Relaxed structures from a DFT study of HF adsorbed on fluorinated bixbyite In2O3(111), with 3.4 bridging F per nm²

They can include metastable forms and reference structures, such as a clean host or a free molecule. Learned potentials proposed many of the starting structures, and made any amorphous part.

A slab (F13HIn48O66), relaxed in r2SCAN+rVV10 with the first 43 atoms held:
128
Lattice="14.3236 0 0 -7.1618 12.4046 0 0 0 26" pbc="T T F"
F 4.151 0.143 5.001
F 12.12 3.526 5
F 5.206 8.733 5
F -0.077 6.39 5.285
F 1.662 9.144 5.285
F -1.592 9.274 5.285
O 3.451 6.006 5.653
O -3.689 6.41 5.653
O 0.231 12.391 5.653
O 8.844 3.03 5.839
O 5.36 3.228 5.839
O 7.274 6.145 5.839
O 10.521 0.148 5.889
O 2.026 3.216 5.889
O 8.93 9.039 5.889
In -1.907 5.341 6.19
In 3.485 8.084 6.189
In -1.586 11.382 6.19
In 3.672 1.929 6.34
In 7.034 1.99 6.258
In 10.812 2.217 6.339
In 9.079 5.097 6.258
In 5.365 5.315 6.258
In 6.994 8.256 6.339
In -0.003 8.269 6.433
In 1.715 5.209 6.535
In -3.512 8.311 6.535
In 1.789 11.287 6.535
In 0.351 2.24 6.654
In -5.401 10.977 6.654
In 5.042 11.591 6.654
O 1.878 0.639 6.799
O 12.827 1.309 6.797
O 6.772 10.455 6.797
O -0.246 4.362 7.107
O 3.502 10.012 7.106
O -3.265 10.432 7.107
O 5.278 0.785 7.202
O 11.001 4.179 7.202
O 5.2 7.438 7.201
O -1.668 7.31 7.318
O 1.661 7.307 7.317
O -0.001 10.191 7.318
O 7.289 2.251 8.339
O 5.433 4.936 8.332
O 8.707 5.204 8.325
O 10.542 1.843 8.531
O 7.457 8.216 8.529
O 3.474 2.347 8.557
O 1.935 4.871 8.724
O -3.903 8.287 8.705
O 1.964 11.649 8.705
O 0.295 2.021 8.833
O -5.558 11.128 8.828
O 5.261 11.648 8.827
In 2.056 0.855 9.138
In 12.534 1.351 9.146
In 6.881 10.183 9.141
In 5.407 1.297 9.212
In 10.489 4.047 9.208
In 5.599 7.07 9.187
In -0.006 4.142 9.332
In -3.572 10.321 9.307
In 3.573 10.337 9.304
In 7.144 4.138 9.37
In 8.747 1.207 9.462
In 3.807 4.217 9.518
In 1.765 6.92 9.475
In 8.912 6.977 9.457
In -2.049 7.384 9.482
In 0.27 10.493 9.47
O -0.295 6.242 9.822
O 1.897 9.028 9.774
O -1.598 9.523 9.792
O -1.932 3.383 9.918
O 5.187 9.039 9.928
O -3.262 12.361 9.915
O 6.864 0.052 10.126
O 10.83 5.936 10.104
O 3.792 6.431 10.071
O 5.543 3.071 10.398
O 8.872 3.33 10.379
O 6.998 6.034 10.383
O 1.655 0.928 11.279
O 12.634 0.94 11.284
O 7.179 10.474 11.279
O 9.106 0.85 11.463
O 0.256 3.909 11.529
O 9.033 7.478 11.459
O -3.876 10.199 11.509
O 3.62 10.671 11.495
O 3.268 4.178 11.598
O 1.569 6.956 11.772
O -1.853 7.615 11.843
O 0.384 10.209 11.812
In 2.113 9.09 11.959
In -1.75 9.67 11.982
In -1.721 3.045 12.09
In -0.33 6.03 12.062
In 5.386 9.439 12.091
In -3.646 12.314 12.078
In 3.647 6.177 12.198
In 7.143 12.384 12.151
In 7.324 0.01 12.322
In 10.648 6.335 12.313
In 10.823 0.179 12.433
In 1.87 2.821 12.406
In 8.755 9.295 12.446
In 8.96 2.958 12.462
In 5.239 3.179 12.487
In 7.315 6.3 12.459
O -2.081 5.021 12.669
O 3.823 8.188 12.763
O -1.766 11.602 12.756
O 3.692 1.813 12.929
O 7.047 2.124 12.873
O 8.959 5.048 12.878
O 5.49 5.263 12.869
O 10.88 2.235 13.01
O 6.929 8.315 13.002
F 0.011 1.816 13.309
F -5.557 11.399 13.312
F 5.494 11.468 13.31
F -4.141 8.137 13.637
F 1.944 11.902 13.63
F 1.878 4.102 14.114
F 0.379 5.821 14.125
H 1.075 4.994 14.181

A slab (F13HIn48O66), relaxed in r2SCAN+rVV10 with the first 43 atoms held:
128
Lattice="14.3236 0 0 -7.1618 12.4046 0 0 0 26" pbc="T T F"
F 4.151 0.143 5.001
F 12.12 3.526 5
F 5.206 8.733 5
F -0.077 6.39 5.285
F 1.662 9.144 5.285
F -1.592 9.274 5.285
O 3.451 6.006 5.653
O -3.689 6.41 5.653
O 0.231 12.391 5.653
O 8.844 3.03 5.839
O 5.36 3.228 5.839
O 7.274 6.145 5.839
O 10.521 0.148 5.889
O 2.026 3.216 5.889
O 8.93 9.039 5.889
In -1.907 5.341 6.19
In 3.485 8.084 6.189
In -1.586 11.382 6.19
In 3.672 1.929 6.34
In 7.034 1.99 6.258
In 10.812 2.217 6.339
In 9.079 5.097 6.258
In 5.365 5.315 6.258
In 6.994 8.256 6.339
In -0.003 8.269 6.433
In 1.715 5.209 6.535
In -3.512 8.311 6.535
In 1.789 11.287 6.535
In 0.351 2.24 6.654
In -5.401 10.977 6.654
In 5.042 11.591 6.654
O 1.878 0.639 6.799
O 12.827 1.309 6.797
O 6.772 10.455 6.797
O -0.246 4.362 7.107
O 3.502 10.012 7.106
O -3.265 10.432 7.107
O 5.278 0.785 7.202
O 11.001 4.179 7.202
O 5.2 7.438 7.201
O -1.668 7.31 7.318
O 1.661 7.307 7.317
O -0.001 10.191 7.318
O 7.316 2.262 8.332
O 5.483 4.962 8.336
O 8.746 5.238 8.36
O 10.538 1.851 8.535
O 3.486 2.359 8.525
O 7.47 8.204 8.578
O 1.952 4.875 8.693
O -3.912 8.269 8.726
O 1.955 11.633 8.703
O 0.288 2.013 8.822
O -5.572 11.146 8.812
O 5.253 11.651 8.828
In 2.061 0.874 9.136
In 12.528 1.352 9.142
In 6.879 10.186 9.144
In 5.421 1.309 9.207
In 10.497 4.069 9.224
In 5.589 7.072 9.208
In 0.009 4.128 9.29
In -3.573 10.347 9.274
In 3.562 10.334 9.304
In 8.746 1.188 9.446
In 7.182 4.15 9.382
In 3.838 4.228 9.461
In 1.8 6.924 9.457
In -2.03 7.394 9.472
In 0.241 10.468 9.486
In 8.93 6.986 9.583
O -0.27 6.23 9.77
O 1.881 9.028 9.79
O -1.633 9.526 9.815
O 3.9 0 9.903
O -1.932 3.393 9.914
O 5.175 9.044 9.921
O 6.858 0.033 10.105
O 3.782 6.422 10.111
O 10.859 5.95 10.198
O 5.611 3.068 10.385
O 8.891 3.341 10.419
O 7.023 6.061 10.425
O 12.632 0.95 11.287
O 1.642 0.958 11.277
O 7.151 10.478 11.284
O 9.087 0.783 11.445
O -3.988 10.267 11.372
O 0.275 3.872 11.451
O 3.32 4.072 11.457
O 3.611 10.664 11.498
O 9.077 7.356 11.697
O 1.529 6.974 11.787
O -1.712 7.606 11.798
O 0.325 10.179 11.844
In -0.24 5.954 11.964
In 2.089 9.103 11.978
In -1.719 3.036 12.079
In 5.345 9.421 12.088
In -1.915 9.649 12.051
In -3.695 12.359 12.062
In 7.146 12.401 12.148
In 3.474 6.055 12.304
In 0.105 12.325 12.302
In 10.826 0.164 12.436
In 8.866 2.763 12.447
In 1.885 2.906 12.422
In -3.423 6.498 12.41
In 8.757 9.325 12.42
In 5.213 3.156 12.463
In 7.161 6.318 12.513
O -1.914 5.016 12.728
O 3.785 8.146 12.74
O -1.858 11.591 12.743
O 6.95 1.978 12.85
O 5.375 5.242 12.895
O 3.635 1.839 13.005
O 10.85 2.241 12.978
O 6.922 8.351 13.008
O 8.388 4.707 13.137
F 0.022 1.876 13.306
F -5.577 11.406 13.312
F 5.485 11.5 13.312
F -3.626 8.761 13.412
F 2.032 4.78 13.571
F 1.952 11.894 13.628
H 9.055 5.109 13.767
F 10.098 6.109 14.233
